Relaxed structures: amorphous SiO2/HfO2 with an oxide layer of 50% Pr and 50% Ta

Each slab has the added oxide between SiO2 below and HfO2 above. Learned potentials melted, quenched and relaxed it. DFT then relaxed only its middle, for up to 12 steps.

A slab (Hf24O112Pr4Si24Ta4), relaxed in r2SCAN:
168
Lattice="10.5 0 0 0 10.5 0 0 0 30" pbc="T T F"
O 7.487 4.775 5.39
O 4.785 4.361 5.499
O 6.222 2.207 5.662
O 9.976 4.324 5.823
O 2.153 3.563 5.859
Si 6.265 3.812 5.948
O 9.567 6.902 5.855
O 0.274 1.742 6.149
O 1.538 8.068 6.075
Si 8.825 5.439 6.153
O 9.984 9.557 6.244
O 6.051 10.086 6.222
O 8.296 1.01 6.316
Si 0.625 3.317 6.393
Si 3.409 4.463 6.382
O 2.889 5.972 6.404
O 4.306 8.141 6.479
Si 6.728 1.001 6.646
Si 10.488 8.053 6.593
Si 9.77 0.587 6.737
Si 2.859 7.511 6.844
Si 5.507 8.925 7.225
O 6.395 3.799 7.569
O 8.242 5.737 7.639
O 6.797 7.999 7.663
O 0.604 3.731 7.948
O 3.838 4.085 7.916
O 0.049 7.833 8.245
O 9.853 0.628 8.343
O 6.477 1.127 8.274
O 2.609 7.785 8.427
Si 7.15 6.618 8.456
O 4.895 9.647 8.544
Si 5.287 4.387 8.578
O 5.663 5.964 8.644
Si 1.298 8.319 9.183
O 1.394 9.941 9.241
Si 5.875 0.139 9.408
Si 0.826 3.341 9.545
Si 0.114 0.329 9.699
O 7.758 6.967 9.889
O 0.457 1.853 10.105
O 5.331 3.952 10.137
O 7.027 9.786 10.147
O 2.317 3.532 10.195
O 10.438 4.37 10.393
O 5.23 1.021 10.581
O 7.91 4.089 10.592
O 9.587 9.904 10.56
O 1.197 7.874 10.741
Si 6.458 4.227 11.269
Si 8.15 9.768 11.298
Si 9.273 4.404 11.491
Si 7.848 6.757 11.469
Si 2.589 3.36 11.785
O 1.249 10.385 11.846
O 9.176 5.987 11.909
O 6.544 5.773 11.959
Si 1.709 8.762 12.009
Si 5.155 1.675 12.051
O 3.639 2.176 12.132
O 7.973 8.274 12.077
O 6.217 2.951 12.27
O 3.26 8.742 12.324
O 3.095 4.739 12.417
O 8.125 0.281 12.51
O 1.352 2.755 12.672
O 9.215 3.502 12.782
O 5.475 0.732 13.293
Ta 1.333 0.987 13.364
O 1.042 8.425 13.476
Pr 8.097 2.013 14.015
Si 3.413 5.061 13.992
O 3.487 6.689 14.016
O 2.647 0.137 14.343
O 10.262 0.803 14.278
O 4.875 4.486 14.395
Ta 3.06 8.579 14.419
Pr 9.289 8.889 14.395
Pr 5.924 6.654 14.689
O 8.193 6.944 14.695
O 4.925 8.935 14.723
O 2.255 4.418 14.909
Ta 5.607 0.355 15.216
O 7.374 10.286 15.322
O 6.143 2.206 15.475
O 7.178 4.956 16.078
O 2.574 8.229 16.116
O 10.18 7.803 16.216
O 10.491 4.891 16.282
O 4.585 5.934 16.45
Hf 8.884 6.06 16.424
O 4.422 0.422 16.644
Hf 5.402 4.092 16.584
Ta 1.629 4.039 16.684
O 3.518 3.137 16.98
O 0.861 2.424 17.087
O 8.133 7.594 17.65
O 9.543 0.018 17.907
Hf 9.98 8.63 18.02
Pr 3.38 7.139 18.075
Hf 3.927 1.538 18.288
O 5.783 2.754 18.254
O 2.006 5.074 18.262
O 8.674 5.33 18.538
O 5.658 5.248 18.614
O 5.545 7.986 18.646
O 2.137 0.644 18.682
O 1.331 8.467 18.725
Hf 0.204 1.435 18.789
O 8.898 2.519 18.789
O 5.524 0.339 18.987
Hf 7.189 1.576 19.144
Hf 7.042 6.683 19.094
O 3.58 3.01 19.812
O 0.48 3.041 20.004
O 9.432 8.359 19.959
Hf 9.073 4.203 20.115
Hf 5.322 4.069 20.18
Hf 1.969 4.381 20.231
O 3.503 8.287 20.183
Hf 5.222 9.256 20.209
Hf 2.014 9.701 20.2
O 7.598 0.055 20.581
O 0.283 0.293 20.615
O 7.002 2.836 20.571
O 3.711 0.236 20.743
O 0.186 5.425 20.697
O 3.72 5.419 20.692
O 7.242 5.408 20.713
O 7.039 8.131 20.731
Si 8.348 9.1 20.805
O 1.931 4.28 22.335
O 5.434 4.277 22.333
O 8.928 4.279 22.332
O 1.935 9.53 22.339
O 5.429 9.528 22.332
O 8.93 9.528 22.335
O 1.931 1.558 22.531
O 5.429 1.556 22.532
O 8.93 1.555 22.529
O 1.932 6.808 22.529
O 5.431 6.805 22.527
O 8.931 6.807 22.529
Hf 0.181 0.445 22.82
Hf 3.68 0.443 22.82
Hf 7.179 0.443 22.817
Hf 0.18 5.695 22.817
Hf 3.681 5.693 22.815
Hf 7.18 5.693 22.816
Hf 1.931 3.031 23.919
Hf 5.43 3.031 23.92
Hf 8.929 3.031 23.917
Hf 1.933 8.279 23.921
Hf 5.431 8.28 23.917
Hf 8.931 8.28 23.92
O 0.18 1.886 24.344
O 3.679 1.884 24.346
O 7.181 1.885 24.342
O 0.178 4.327 24.29
O 3.682 4.326 24.291
O 7.181 4.327 24.293
O 0.182 7.134 24.343
O 3.682 7.132 24.342
O 7.181 7.134 24.341
O 0.18 9.576 24.295
O 3.684 9.575 24.297
O 7.178 9.576 24.292

A slab (Hf24O112Pr4Si24Ta4), relaxed in r2SCAN:
168
Lattice="10.5 0 0 0 10.5 0 0 0 30" pbc="T T F"
O 8.751 1.072 5.469
O 0.899 1.515 5.586
O 9.747 3.645 5.677
O 7.981 8.925 5.747
O 6.188 0.344 5.947
O 3.649 1.097 6.001
O 9.071 6.394 5.953
Si 9.928 2.061 6.057
Si 7.746 10.481 6.186
O 7.373 4.471 6.325
Si 8.949 4.845 6.458
Si 2.13 1.106 6.584
Si 8.864 7.868 6.628
O 10.311 8.581 6.707
Si 5.07 1.144 6.799
O 5.533 2.681 6.965
O 1.906 10.106 7.161
Si 6.373 3.944 7.476
O 9.815 1.931 7.686
O 2.064 2.247 7.718
O 8.029 0.079 7.792
O 5.334 5.141 7.817
Si 0.784 9.171 7.844
O 9.45 4.824 8.015
O 8.181 7.773 8.113
O 4.922 0.519 8.299
O 1.421 7.861 8.53
Si 9.256 0.728 8.625
O 7.304 3.575 8.77
O 10.433 10.126 8.856
O 3.167 4.187 8.966
Si 4.35 5.271 9.085
Si 2.384 2.801 9.181
O 3.718 6.763 9.165
Si 8.467 4.609 9.322
Si 7.54 7.56 9.596
Si 2.459 7.569 9.667
O 5.974 8.002 9.659
O 3.088 1.497 9.833
O 7.758 5.975 9.819
Si 4.643 1.045 9.868
O 1.066 3.126 10.024
O 3.235 8.922 10.08
O 9.135 1.108 10.203
O 5.131 5.031 10.463
Si 4.815 8.783 10.52
O 9.264 4.071 10.614
O 1.606 6.647 10.66
O 5.268 10.3 10.666
O 8.254 8.377 10.834
O 5.184 2.211 10.878
Si 0.137 3.526 11.253
Si 9.78 0.704 11.675
O 4.641 8.192 11.99
O 0.461 10.048 12.022
Si 4.912 5.162 12.05
Si 1.813 6.034 12.13
O 10.336 2.185 12.188
O 0.882 4.66 12.206
O 3.363 5.648 12.346
O 8.488 0.041 12.422
Si 4.543 2.374 12.42
Si 8.252 8.916 12.381
O 2.957 2.413 12.594
O 6.042 6.164 12.62
O 5.182 3.816 12.847
O 1.28 7.289 13.035
Si 5.606 7.623 13.146
O 9.498 8.295 13.233
O 6.932 8.553 13.219
Si 0.551 8.815 13.162
O 5.245 1.307 13.462
Pr 1.58 3.149 14.422
O 4.699 7.455 14.442
O 1.22 9.206 14.564
O 9.846 4.612 14.739
O 2.254 5.13 15.13
Ta 4.776 1.278 15.306
O 3.869 2.895 15.265
O 10.176 0.526 15.464
O 6.781 4.685 15.515
O 5.834 10.015 15.542
O 3.291 10.463 15.585
Pr 0.578 6.643 15.662
Ta 8.51 4.338 16.035
Pr 4.467 5.196 16.023
Hf 4.38 8.663 16.028
Ta 1.269 0.015 16.175
Pr 8.037 10.441 16.291
O 1.824 1.824 16.449
O 6.072 1.934 16.494
O 2.716 7.536 16.492
O 9.017 2.578 16.552
O 9.466 8.471 16.553
O 5.696 7.382 16.813
O 9.233 5.758 17.038
O 1.319 9.484 17.789
O 4.114 3.757 18.063
O 7.539 3.72 18.249
O 0.592 3.777 18.233
Hf 9.096 7.553 18.243
O 7.369 8.934 18.226
O 4.234 8.992 18.185
O 4.058 1.232 18.327
O 0.661 6.753 18.3
O 7.699 1.083 18.371
O 0.472 1.233 18.418
Hf 5.84 2.429 18.52
Hf 2.277 2.471 18.497
O 4.121 6.424 18.471
O 7.357 6.47 18.527
Hf 9.363 2.513 18.609
Hf 2.434 7.723 18.561
Ta 5.811 7.655 18.737
O 9.486 9.14 19.613
Hf 0.562 5.154 19.773
Hf 0.634 10.311 19.817
Hf 4.089 10.354 19.815
Hf 4.053 4.96 19.87
Hf 7.584 4.991 19.881
Hf 7.65 10.242 19.86
O 2.336 3.883 19.998
O 5.792 3.862 20.051
O 9.341 3.901 20.088
O 2.37 9.141 20.052
O 5.803 9.093 20.121
O 5.864 1.142 20.211
O 2.334 1.197 20.222
O 9.329 6.396 20.217
O 9.311 1.121 20.329
O 2.31 6.405 20.265
O 5.758 6.423 20.335
O 0.573 0.016 21.948
O 4.075 0.012 21.945
O 7.579 0.01 21.946
O 7.574 5.261 21.948
O 0.581 5.267 21.953
O 4.073 5.26 21.95
O 0.576 2.545 22.139
O 4.076 2.538 22.142
O 7.578 2.537 22.142
O 0.578 7.793 22.142
O 4.076 7.786 22.144
O 7.578 7.787 22.143
Hf 2.324 1.426 22.428
Hf 5.826 1.424 22.43
Hf 9.328 1.425 22.431
Hf 2.326 6.674 22.436
Hf 5.826 6.673 22.433
Hf 9.328 6.676 22.432
Hf 0.577 4.01 23.534
Hf 4.075 4.009 23.533
Hf 7.577 4.008 23.531
Hf 0.577 9.263 23.532
Hf 4.077 9.26 23.53
Hf 7.578 9.26 23.531
O 2.325 0.055 23.901
O 5.826 0.053 23.902
O 9.325 0.053 23.906
O 2.326 5.304 23.913
O 5.825 5.302 23.906
O 9.324 5.303 23.903
O 2.324 2.861 23.957
O 5.827 2.861 23.956
O 9.328 2.861 23.959
O 2.326 8.114 23.96
O 5.827 8.112 23.956
O 9.328 8.111 23.959

A slab (Hf24O112Pr4Si24Ta4), relaxed in r2SCAN:
168
Lattice="10.5 0 0 0 10.5 0 0 0 30" pbc="T T F"
O 8.5 3.417 5.014
O 6.526 1.433 5.533
Si 7.221 2.867 5.934
O 3.839 0.305 6.102
O 5.876 3.805 6.147
Si 9.366 3.855 6.404
Si 5.399 0.698 6.499
O 0.466 3.497 6.624
O 9.153 5.465 6.556
O 6.089 9.77 6.767
O 1.533 9.385 6.954
O 3.312 3.668 7.247
Si 2.679 0.043 7.25
O 8.234 2.994 7.286
O 7.688 7.738 7.344
O 1.906 1.447 7.482
Si 1.785 3.06 7.549
Si 4.943 3.433 7.458
O 5.182 1.82 7.689
Si 8.811 6.591 7.677
O 10.291 7.312 7.869
Si 6.584 8.789 7.934
Si 1.046 8.331 8.132
O 5.672 4.279 8.637
O 2.461 7.602 8.576
O 5.242 8.067 8.557
O 3.459 9.999 8.596
O 8.081 5.749 8.875
O 1.367 3.552 9.045
O 7.314 9.8 8.983
Si 3.756 8.474 9.128
O 0.505 9.265 9.346
Si 6.862 4.891 9.554
O 7.454 3.617 10.331
O 6.103 5.953 10.542
Si 7.685 9.955 10.529
Si 1.294 3.619 10.641
O 3.877 8.45 10.722
O 7.871 1.022 10.795
O 8.974 9.065 10.945
Si 0.083 9.255 10.957
O 10.25 3.808 11.131
O 1.883 2.219 11.202
O 6.44 9.32 11.301
Si 7.225 2.395 11.375
O 2.185 4.762 11.363
O 0.32 0.22 11.581
Si 5.025 8.831 11.811
O 5.755 2.249 11.951
O 0.8 8.213 12.013
Si 5.752 6.011 12.11
Si 1.107 1.382 12.34
O 4.516 5.033 12.488
O 8.184 2.785 12.646
Si 9.638 3.482 12.616
O 5.3 7.474 12.637
O 4.453 10.071 12.645
Si 2.903 5.037 12.792
O 7.024 5.474 12.911
O 0.16 2.361 13.217
O 2.18 0.837 13.384
O 2.298 6.419 13.363
O 9.5 4.815 13.501
Si 1.421 7.802 13.506
Si 3.326 10.261 13.767
Pr 5.059 2.676 14.039
O 2.907 3.974 14.018
O 2.573 8.87 13.981
Ta 8.02 5.556 14.542
O 7.956 7.441 14.662
O 0.438 7.671 14.753
O 4.036 0.537 14.972
O 7.945 10.239 15.283
O 6.608 4.63 15.398
Si 7.696 8.659 15.759
O 6.604 2.052 15.913
O 9.298 5.093 15.996
O 6.089 8.456 16.054
Si 7.878 1.081 16.264
O 9.157 2.134 16.308
O 4.237 3.036 16.347
Pr 2.794 4.965 16.286
O 1.129 3.108 16.599
O 3.304 7.383 16.605
Pr 2.585 1.197 16.716
Pr 0.301 7.926 17.043
O 8.587 8.287 17.015
Ta 9.926 3.728 17.087
Ta 5.947 3.52 17.242
Ta 4.721 8.292 17.306
O 0.872 5.496 17.527
O 4.888 5.081 17.649
O 1.123 10.122 17.559
O 4.31 10.084 17.633
O 7.683 0.513 17.736
O 7.79 4.087 17.856
O 5.677 2.43 18.779
O 5.364 7.441 18.872
O 9.972 3.906 19.125
O 2.715 1.386 19.159
O 2.756 4.135 19.326
O 9.79 6.513 19.325
O 2.673 6.664 19.321
O 9.869 1.277 19.354
O 9.803 9.218 19.371
Hf 1.011 0.035 19.587
Hf 8.194 0.065 19.554
Hf 8.193 5.223 19.578
Hf 1.069 5.418 19.62
O 2.768 9.345 19.56
O 6.243 9.814 19.613
Hf 4.368 0.129 19.679
Hf 4.366 5.489 19.66
O 6.26 4.755 19.884
O 7.76 6.917 20.681
O 7.815 1.692 20.759
Hf 2.74 2.742 20.832
Hf 6.157 2.919 20.82
Hf 9.84 2.634 20.87
Hf 9.692 7.92 20.895
Hf 6.158 8.16 20.856
O 4.55 1.639 21.03
Hf 2.701 7.942 20.962
O 1.085 1.551 21.131
O 0.961 6.808 21.163
O 4.521 6.868 21.175
O 0.955 4.08 21.275
O 4.363 4.129 21.333
O 8.284 4.138 21.26
O 0.937 9.327 21.34
O 8.057 9.342 21.352
O 4.451 9.405 21.375
O 2.738 2.96 23.003
O 6.235 2.963 23.005
O 9.741 2.967 23.001
O 2.74 8.211 22.994
O 6.239 8.215 22.998
O 9.739 8.217 23.002
O 2.741 0.238 23.196
O 6.242 0.242 23.191
O 9.741 0.243 23.188
O 2.739 5.485 23.19
O 6.241 5.49 23.193
O 9.738 5.494 23.199
Hf 0.986 4.375 23.485
Hf 4.489 4.371 23.484
Hf 7.99 4.377 23.486
Hf 0.99 9.625 23.48
Hf 4.491 9.625 23.48
Hf 7.991 9.626 23.481
Hf 2.74 1.708 24.587
Hf 6.241 1.708 24.586
Hf 9.741 1.71 24.583
Hf 2.741 6.959 24.578
Hf 6.241 6.961 24.581
Hf 9.74 6.964 24.587
O 0.989 0.56 25.009
O 4.493 0.562 25.008
O 7.991 0.56 25.009
O 0.986 3.002 24.959
O 4.486 3.004 24.963
O 7.992 3.002 24.956
O 0.992 5.813 25.01
O 4.49 5.812 25.004
O 7.988 5.814 25.015
O 0.992 8.254 24.953
O 4.489 8.253 24.952
O 7.989 8.256 24.954

A slab (Hf24O112Pr4Si24Ta4), relaxed in r2SCAN:
168
Lattice="10.5 0 0 0 10.5 0 0 0 29" pbc="T T F"
O 1.021 2.878 5.178
O 8.848 3.365 5.158
O 9.662 0.844 5.309
O 3.728 3.622 5.344
O 8.934 8.699 5.306
O 1.872 5.429 5.365
O 8.555 5.945 5.388
O 5.6 1.878 5.646
O 6.349 4.383 5.64
Si 10.038 2.383 5.698
Si 2.183 3.877 5.774
Si 7.954 4.515 5.904
O 3.03 7.819 5.992
Si 8.817 10.15 6.04
Si 5.149 3.364 6.092
Si 9.135 7.288 6.107
O 4.617 9.996 6.161
O 7.244 10.468 6.157
Si 1.817 6.752 6.32
O 0.26 7.228 6.285
Si 5.798 0.552 6.537
Si 4.233 8.568 6.827
O 5.679 7.827 7.022
O 10.024 2.492 7.326
O 2.139 3.711 7.394
O 8.171 4.303 7.52
O 8.223 7.359 7.466
O 9.385 9.998 7.542
O 4.959 3.397 7.72
O 2.187 6.271 7.832
O 5.723 0.973 8.119
Si 6.803 7.678 8.191
Si 9.48 3.697 8.268
O 3.749 8.803 8.341
O 1.15 9.013 8.339
O 0.044 4.913 8.37
Si 1.66 4.864 8.427
Si 10.202 9.527 8.823
Si 5.37 2.384 8.902
Si 2.49 9.296 9.138
O 2.681 0.402 9.233
O 6.206 6.469 9.169
O 7.092 8.851 9.32
O 6.544 3.045 9.743
O 9.073 3.112 9.667
O 0.031 0.327 9.78
O 9.555 8.405 9.787
O 2.172 4.744 9.949
O 4.193 2.241 10.032
Si 3.449 0.932 10.555
Si 8.133 8.51 10.558
O 2.555 8.63 10.607
O 0.818 2.73 10.713
Si 7.844 2.849 10.672
Si 6.047 6.621 10.788
Si 0.638 1.169 11.007
O 7.893 1.278 11.07
O 7.602 7.101 11.222
O 5.016 7.81 11.159
O 4.478 10.352 11.168
Si 1.653 4 11.309
Si 3.882 8.866 11.542
O 2.171 0.88 11.635
O 5.717 5.456 11.823
O 8.3 9.443 11.845
O 8.002 3.73 11.956
O 0.607 4.931 12.17
Si 8.584 0.484 12.28
O 10.222 0.793 12.294
O 2.836 3.613 12.302
O 3.4 8.856 13.05
Pr 7.926 5.482 13.283
Pr 4.209 4.987 13.525
O 2.228 6.431 13.65
O 8.061 0.796 13.736
Si 0.877 5.508 13.68
O 10.034 6.269 14.121
Pr 1.907 0.842 14.24
O 1.037 9.082 14.497
O 4.132 1.828 14.649
O 6.179 4.719 14.631
O 1.158 4.314 14.787
O 7.386 7.419 14.764
Ta 2.666 8.159 14.754
O 0.038 1.857 15.005
O 4.519 7.19 14.959
O 8.668 3.743 15.195
O 3.386 9.799 15.523
Hf 8.523 1.188 15.611
Pr 9.652 7.927 15.842
O 5.888 9.77 15.809
Ta 10.321 3.546 16.014
Ta 6.041 7.935 15.961
Ta 4.623 0.812 16.094
O 6.568 1.869 16.068
O 8.937 9.987 16.17
Hf 6.645 3.881 16.316
O 1.885 7.184 16.252
O 2.841 1.339 16.904
O 9.79 2.132 17.271
O 7.467 7.779 17.311
O 5.117 4.489 17.363
O 7.998 4.747 17.449
O 0.224 4.664 17.523
O 4.753 7.577 17.557
O 4.993 1.131 18.02
Hf 2.773 6.694 17.97
O 9.985 8.216 18.128
O 2.789 4.756 18.589
O 7.98 1.189 18.834
O 2.702 8.542 18.756
Hf 2.878 1.307 18.905
O 1.179 0.11 19.091
Hf 8.145 8.187 19.113
Hf 9.964 1.38 19.178
O 1.322 2.592 19.261
Hf 4.804 4.646 19.319
Hf 0.885 4.555 19.397
Hf 7.891 4.8 19.369
O 6.465 6.162 19.446
O 1.239 6.6 19.358
Hf 4.764 8.421 19.427
O 6.526 9.447 19.411
Hf 0.778 8.639 19.529
Hf 6.22 1.215 19.559
O 6.495 3.322 19.567
O 3.976 2.821 19.947
O 9.411 3.314 19.906
O 9.035 6.485 19.948
O 3.99 6.552 19.943
O 9.359 9.818 19.956
O 4.028 10.274 19.983
O 0.059 1.283 21.555
O 5.312 1.286 21.574
O 0.06 4.778 21.558
O 5.31 4.784 21.573
O 0.06 8.283 21.556
O 5.313 8.28 21.573
O 8.032 8.279 21.749
O 2.784 1.282 21.761
O 8.031 1.279 21.758
O 2.786 4.778 21.764
O 8.031 4.78 21.752
O 2.787 8.283 21.763
Hf 9.149 3.03 22.036
Hf 9.15 6.529 22.036
Hf 9.148 10.029 22.035
Hf 3.902 3.03 22.059
Hf 3.903 6.531 22.057
Hf 3.901 10.032 22.056
Hf 1.308 1.279 23.144
Hf 1.312 4.777 23.146
Hf 1.311 8.28 23.144
Hf 6.567 1.278 23.156
Hf 6.567 4.779 23.153
Hf 6.569 8.277 23.151
O 0.017 3.029 23.511
O 5.273 3.033 23.533
O 0.018 6.53 23.511
O 5.272 6.531 23.533
O 0.016 10.035 23.51
O 5.271 10.032 23.528
O 2.459 3.027 23.581
O 7.715 3.03 23.569
O 2.458 6.53 23.573
O 7.716 6.529 23.567
O 2.457 10.03 23.577
O 7.715 10.024 23.57

A slab (Hf24O112Pr4Si24Ta4), relaxed in r2SCAN:
168
Lattice="10.5 0 0 0 10.5 0 0 0 30" pbc="T T F"
O 0.058 4.29 5.362
O 0.013 8.662 5.354
O 8.322 10.027 5.433
O 9.067 2.102 5.471
O 1.52 6.485 5.605
O 8.272 7.332 5.628
O 2.605 4.09 5.727
O 2.578 8.879 5.694
O 6.614 1.457 5.752
O 8.034 4.657 5.825
Si 9.26 3.594 6.031
Si 9.034 8.709 6.004
Si 8.101 0.973 6.107
Si 1.323 4.971 6.102
Si 1.286 8.006 6.083
O 4.821 10.1 6.117
O 4.25 2.17 6.211
O 4.728 7.453 6.248
O 4.949 4.838 6.55
Si 3.943 8.838 6.544
Si 5.319 1.043 6.607
Si 3.852 3.66 6.64
Si 8.076 6.075 6.631
Si 5.199 6.271 7.254
O 6.773 6.34 7.515
O 9.481 3.463 7.648
O 9.126 8.83 7.628
O 8.233 0.871 7.73
O 1.112 4.947 7.73
O 9.29 6.03 7.713
O 1.049 8.034 7.695
O 3.565 8.89 8.123
O 5.707 0.946 8.198
O 3.523 3.583 8.2
Si 10.117 4.784 8.352
Si 10.39 8.672 8.631
O 4.507 6.543 8.702
Si 7.152 0.854 8.949
O 1.491 1.993 8.977
O 0.236 10.137 9.18
Si 3.951 7.913 9.384
Si 2.744 3.005 9.47
Si 0.556 1.03 9.945
O 9.936 4.872 9.928
O 10.069 7.641 9.87
O 7.289 10.072 9.945
O 6.855 2.138 9.994
O 2.163 4.242 10.346
O 5.23 8.442 10.322
O 4.01 2.498 10.379
O 2.856 7.639 10.481
O 9.78 1.766 10.558
Si 10.057 6.308 10.76
Si 5.419 1.987 10.955
Si 6.128 9.61 11.043
O 5.131 0.408 11.128
O 1.667 0.621 11.085
O 0.883 6.109 11.64
O 8.76 6.076 11.702
Pr 8.381 3.104 11.813
Si 1.869 4.83 11.819
O 6.031 2.646 12.284
Pr 3.899 7.74 12.542
O 6.399 9.166 12.538
O 1.389 3.582 12.758
O 3.048 5.331 12.83
Ta 2.08 0.641 12.89
O 2.659 9.477 13.283
O 3.346 1.993 13.36
Si 8.762 6.154 13.364
O 7.494 5.089 13.646
O 0.47 0.892 13.683
O 8.31 2.062 13.814
O 8.615 7.638 13.825
O 10.002 5.243 13.872
O 5.505 6.897 13.962
Ta 2.709 3.703 14.278
O 4.667 4.204 14.382
Pr 5.755 1.774 14.641
Ta 6.051 5.369 14.857
Hf 9.846 1.895 15.037
Pr 7.025 8.731 14.994
O 0.968 3.172 15.229
O 4.942 9.988 15.172
O 3.488 2.467 15.717
O 2.387 5.142 15.682
Hf 10.48 5.052 15.81
O 6.609 3.76 16.049
O 7.167 0.515 16.15
O 8.97 6.211 16.208
O 10.112 0.429 16.252
O 6.26 6.577 16.349
O 3.545 7.535 16.292
O 9.148 3.361 16.39
O 0.947 6.939 16.434
O 2.43 0.078 16.651
Si 2.471 6.439 16.72
Hf 4.024 9.406 16.806
O 8.652 8.787 16.945
Si 7.73 3.591 17.235
Ta 3.014 1.747 17.373
Si 9.666 9.962 17.406
O 4.666 0.944 17.843
Hf 9.791 7.198 17.753
O 0.06 5.113 17.947
O 5.785 9.047 18.002
O 0.368 9.055 18.049
Hf 6.793 0.503 18.105
O 3.164 3.487 18.11
O 7.322 2.381 18.203
O 7.868 4.872 18.203
O 2.644 6.04 18.312
Hf 6.492 6.458 18.325
O 1.217 1.939 18.495
O 8.953 0.296 18.633
Hf 1.411 3.993 18.848
O 5.264 5.015 18.82
O 3.259 9.098 18.886
O 8.235 7.012 19.163
O 0.205 7.032 19.708
Hf 1.503 8.582 19.713
Hf 10.092 1.446 19.95
O 10.152 3.474 19.913
O 5.328 7.25 19.915
Hf 3.925 5.725 19.995
Hf 9.076 5.346 20.138
Hf 4.945 9.177 20.084
O 6.327 0.115 20.203
O 0.94 10.371 20.429
O 2.482 4.294 20.567
O 7.539 4.198 20.693
O 2.629 7.203 20.863
O 8.659 1.35 21.433
O 3.582 9.742 21.614
O 0.625 1.906 21.739
O 0.203 5.199 21.822
O 8.492 6.247 21.904
O 5.075 5.461 22.02
O 8.664 9.078 21.96
O 5.979 8.835 22.101
Hf 1.868 0.284 22.301
Hf 1.582 3.63 22.266
Hf 6.566 3.942 22.287
Hf 7.008 0.181 22.369
O 5.872 2.021 22.441
Hf 1.474 6.891 22.523
O 1.016 8.86 22.637
O 2.895 2.18 22.793
Hf 7.146 7.364 23.049
Hf 9.566 1.866 23.211
O 8.2 3.361 23.333
O 2.51 5.087 23.272
Hf 9.355 5.174 23.429
Hf 4.354 9.001 23.504
O 7.077 5.437 23.735
O 3.058 7.414 23.73
Hf 9.739 9.144 23.67
O 0.387 0.416 23.822
Hf 4.364 5.674 23.835
O 8.388 0.322 23.877
Hf 4.481 1.771 23.874
O 0.162 3.554 23.854
O 10.438 6.834 23.915
O 3.159 0.063 24.034
O 5.672 0.082 23.995
O 4.812 3.721 24.349
O 5.443 7.387 24.268
O 8.205 8.122 24.441
